Relaxed structures: Fm-3m Al(110) on I4/mmm Gd2BiO2(101)

5 cells of Al(110) on 2 of Gd2BiO2(101), with [001] along [010]; the film is strained by +0.0% and −2.4% in the plane and +1.6% along its normal. The learned potential PET-MAD placed the film on the substrate, for up to three pairs of terminations. DFT then relaxed up to 6 Å on each side of the interface, with the rest of the substrate held and the rest of the film rigid, and the same atoms of each slab alone.

The interface (Al45Bi8Gd16O16), relaxed in r2SCAN+rVV10:
85
Lattice="3.8821 0 0 0 14.058 0 0 0 40.32" pbc="T T F"
Bi 3.876 3.99 6.989
Bi 1.935 11.019 6.989
O 3.878 0.405 7.132
O 1.937 7.434 7.132
Gd 1.935 1.353 7.408
Gd 3.876 8.382 7.408
Gd 1.937 5.974 8.757
Gd 3.878 13.003 8.757
O 1.938 0.004 9.089
O 3.879 7.033 9.089
Bi 0.004 3.176 9.984
Bi 1.945 10.205 9.984
O 1.94 6.472 10.94
O 3.881 13.501 10.94
Gd 1.938 0.499 11.263
Gd 3.879 7.528 11.263
Gd 1.941 4.843 12.461
Gd 0 11.872 12.461
O 0 5.927 12.773
O 1.941 12.956 12.773
Bi 0 2.144 13.705
Bi 1.941 9.173 13.705
O 1.941 5.391 14.638
O 0 12.419 14.638
Gd 0 6.474 14.95
Gd 1.941 13.503 14.95
Gd 2.015 3.716 16.149
Gd 3.8 10.74 16.13
O 1.859 11.814 16.469
O 0.073 4.817 16.556
Bi 0.084 0.954 17.336
Bi 1.812 7.948 17.756
O 3.706 11.38 18.345
O 2.098 4.126 18.421
Gd 1.766 12.502 18.555
Gd 0.158 5.169 18.752
Gd 2.249 2.224 19.567
Gd 3.52 9.733 19.773
O 0.273 3.249 20.218
O 1.645 10.988 20.257
Al 0.939 0.167 21.882
Al 0.696 3.182 21.97
Al 1.241 11.408 21.952
Al 1.004 5.888 22.136
Al 1.155 8.537 22.229
Al 2.791 1.638 23.219
Al 3.011 12.842 23.321
Al 3.112 10.053 23.369
Al 2.828 4.425 23.455
Al 3.001 7.208 23.538
Al 0.997 0.204 24.771
Al 0.946 2.974 24.859
Al 0.987 5.782 24.944
Al 1.058 8.663 24.946
Al 1.062 11.457 24.859
Al 2.94 1.568 26.268
Al 2.934 4.381 26.318
Al 2.957 7.219 26.33
Al 2.971 10.06 26.308
Al 2.961 12.872 26.265
Al 1.011 0.19 27.735
Al 1.011 3.002 27.735
Al 1.011 5.813 27.735
Al 1.011 8.625 27.735
Al 1.011 11.437 27.735
Al 2.951 1.593 29.187
Al 2.951 4.404 29.187
Al 2.951 7.216 29.187
Al 2.951 10.028 29.187
Al 2.951 12.839 29.187
Al 1.013 0.184 30.585
Al 1.013 2.995 30.585
Al 1.013 5.807 30.585
Al 1.013 8.618 30.585
Al 1.013 11.43 30.585
Al 2.954 1.584 32.058
Al 2.954 4.396 32.058
Al 2.954 7.207 32.058
Al 2.954 10.019 32.058
Al 2.954 12.83 32.058
Al 1.013 0.176 33.415
Al 1.013 2.988 33.415
Al 1.013 5.8 33.415
Al 1.013 8.611 33.415
Al 1.013 11.423 33.415

The strained slab of Fm-3m Al(110) alone (Al45), relaxed in r2SCAN+rVV10:
45
Lattice="3.8821 0 0 0 14.058 0 0 0 25.6" pbc="T T F"
Al 1.007 0.184 7.163
Al 1.007 2.996 7.163
Al 1.007 5.808 7.163
Al 1.007 8.619 7.163
Al 1.007 11.431 7.164
Al 2.948 1.591 8.492
Al 2.948 4.403 8.492
Al 2.948 7.215 8.492
Al 2.948 10.026 8.492
Al 2.948 12.837 8.492
Al 1.007 0.186 9.965
Al 1.007 2.998 9.965
Al 1.007 5.81 9.964
Al 1.007 8.621 9.965
Al 1.007 11.433 9.965
Al 2.948 1.594 11.371
Al 2.948 4.406 11.37
Al 2.948 7.218 11.37
Al 2.948 10.029 11.371
Al 2.948 12.84 11.371
Al 1.007 0.191 12.795
Al 1.007 3.003 12.795
Al 1.007 5.814 12.795
Al 1.007 8.626 12.795
Al 1.007 11.438 12.795
Al 2.947 1.594 14.247
Al 2.947 4.405 14.247
Al 2.947 7.217 14.247
Al 2.947 10.029 14.247
Al 2.947 12.84 14.247
Al 1.009 0.185 15.645
Al 1.009 2.996 15.645
Al 1.009 5.808 15.645
Al 1.009 8.62 15.645
Al 1.009 11.431 15.645
Al 2.95 1.585 17.118
Al 2.95 4.397 17.118
Al 2.95 7.208 17.118
Al 2.95 10.02 17.118
Al 2.95 12.832 17.118
Al 1.009 0.177 18.475
Al 1.009 2.989 18.475
Al 1.009 5.801 18.475
Al 1.009 8.612 18.475
Al 1.009 11.424 18.475

The interface (Al45Bi8Gd16O16), relaxed in r2SCAN+rVV10:
85
Lattice="3.8821 0 0 0 14.058 0 0 0 40.32" pbc="T T F"
O 3.878 0.632 6.701
O 1.937 7.662 6.701
Gd 1.937 1.556 7.15
Gd 3.878 8.585 7.15
Gd 1.938 6.052 8.325
Gd 3.879 13.081 8.325
O 1.937 0.037 8.599
O 3.878 7.066 8.599
Bi 3.866 3.372 9.21
Bi 1.925 10.401 9.21
O 1.939 6.543 10.439
O 3.88 13.572 10.439
Gd 1.938 0.564 10.84
Gd 3.879 7.593 10.84
Gd 1.941 4.843 11.951
Gd 0 11.872 11.951
O 0 5.927 12.262
O 1.941 12.956 12.262
Bi 0 2.144 13.195
Bi 1.941 9.173 13.195
O 1.941 5.391 14.128
O 0 12.419 14.128
Gd 0 6.474 14.439
Gd 1.941 13.503 14.439
Gd 1.941 3.721 15.62
Gd 0 10.766 15.672
O 0 4.818 15.934
O 1.941 11.861 16.008
Bi 0 1.054 16.919
Bi 1.941 8.161 16.918
O 1.941 4.29 17.776
O 0 11.232 17.947
Gd 0 5.343 18.115
Gd 1.941 12.405 18.163
Gd 1.941 2.813 19.419
Gd 0 9.842 19.639
O 0 3.816 19.688
Bi 1.941 7.237 19.945
Bi 0 0.177 20.017
O 1.941 11.008 20.117
Al 1.941 11.456 21.9
Al 1.941 0.309 22.163
Al 1.941 8.561 22.418
Al 1.941 5.729 22.454
Al 1.941 3.019 22.592
Al 0 10.107 23.424
Al 0 12.823 23.452
Al 0 1.538 23.784
Al 0 7.211 23.763
Al 0 4.412 23.852
Al 1.941 11.426 25.043
Al 1.941 0.095 25.15
Al 1.941 8.679 25.192
Al 1.941 2.952 25.293
Al 1.941 5.827 25.278
Al 0 1.528 26.647
Al 0 7.246 26.644
Al 0 10.047 26.622
Al 0 12.795 26.611
Al 0 4.391 26.681
Al 1.941 0.17 28.098
Al 1.941 2.982 28.098
Al 1.941 5.793 28.098
Al 1.941 8.605 28.098
Al 1.941 11.417 28.098
Al 3.88 1.573 29.55
Al 3.88 4.385 29.55
Al 3.88 7.196 29.55
Al 3.88 10.008 29.55
Al 3.88 12.819 29.55
Al 1.942 0.164 30.948
Al 1.942 2.975 30.948
Al 1.942 5.787 30.948
Al 1.942 8.599 30.948
Al 1.942 11.41 30.948
Al 0.001 1.564 32.421
Al 0.001 4.376 32.421
Al 0.001 7.187 32.421
Al 0.001 9.999 32.421
Al 0.001 12.811 32.421
Al 1.942 0.157 33.778
Al 1.942 2.968 33.778
Al 1.942 5.78 33.778
Al 1.942 8.591 33.778
Al 1.942 11.403 33.778

The interface (Al45Bi8Gd16O16), relaxed in r2SCAN+rVV10:
85
Lattice="3.8821 0 0 0 14.058 0 0 0 40.32" pbc="T T F"
Gd 1.943 5.443 6.941
O 0 6.394 6.875
Gd 0.002 12.472 6.941
O 1.941 13.424 6.875
Bi 3.877 2.952 8.226
Bi 1.936 9.981 8.226
O 1.94 6.301 8.846
O 3.881 13.33 8.846
Gd 1.939 0.32 9
Gd 3.88 7.349 9
Gd 1.941 4.796 10.502
Gd 3.882 11.825 10.502
O 3.881 5.925 10.71
O 1.94 12.954 10.71
Bi 0 2.144 11.646
Bi 1.941 9.173 11.646
O 1.941 5.391 12.578
O 0 12.419 12.578
Gd 0 6.474 12.89
Gd 1.941 13.503 12.89
Gd 1.941 3.771 14.132
Gd 0 10.8 14.132
O 0 4.854 14.444
O 1.941 11.883 14.444
Bi 1.941 8.183 15.178
Bi 0.008 1.122 15.252
O 1.862 4.375 16.304
O 0.089 11.331 16.314
Gd 3.809 5.488 16.575
Gd 2.023 12.477 16.561
Gd 1.781 2.736 17.849
Gd 0.182 9.791 17.956
O 3.719 3.864 18.157
O 2.12 10.867 18.167
Bi 0.128 0.199 18.829
Bi 1.824 7.176 19.06
O 1.629 3.244 20.128
Gd 2.325 11.959 20.054
Gd 3.452 4.638 20.178
O 0.326 10.69 20.199
Al 1.295 2.486 21.739
Al 1.043 7.699 21.839
Al 0.59 10.456 21.97
Al 0.69 13.805 21.976
Al 1.169 5.158 22.596
Al 2.617 12.118 23.258
Al 2.769 0.932 23.449
Al 2.686 9.274 23.429
Al 3.093 3.611 23.496
Al 3.01 6.609 23.609
Al 0.804 10.742 24.884
Al 0.835 13.536 24.884
Al 0.941 2.27 25.026
Al 0.907 7.976 25.056
Al 0.977 5.105 25.168
Al 2.843 0.844 26.443
Al 2.809 12.141 26.406
Al 2.871 3.671 26.492
Al 2.861 6.55 26.499
Al 2.831 9.37 26.475
Al 0.9 2.298 27.929
Al 0.9 5.11 27.929
Al 0.9 7.921 27.929
Al 0.9 10.733 27.929
Al 0.9 13.545 27.929
Al 2.839 0.889 29.381
Al 2.839 3.701 29.381
Al 2.839 6.513 29.381
Al 2.839 9.324 29.381
Al 2.839 12.136 29.381
Al 0.901 2.292 30.779
Al 0.901 5.103 30.779
Al 0.901 7.915 30.779
Al 0.901 10.727 30.779
Al 0.901 13.538 30.779
Al 2.842 0.881 32.252
Al 2.842 3.692 32.252
Al 2.842 6.504 32.252
Al 2.842 9.315 32.252
Al 2.842 12.127 32.252
Al 0.901 2.285 33.609
Al 0.901 5.096 33.609
Al 0.901 7.908 33.609
Al 0.901 10.719 33.609
Al 0.901 13.531 33.609
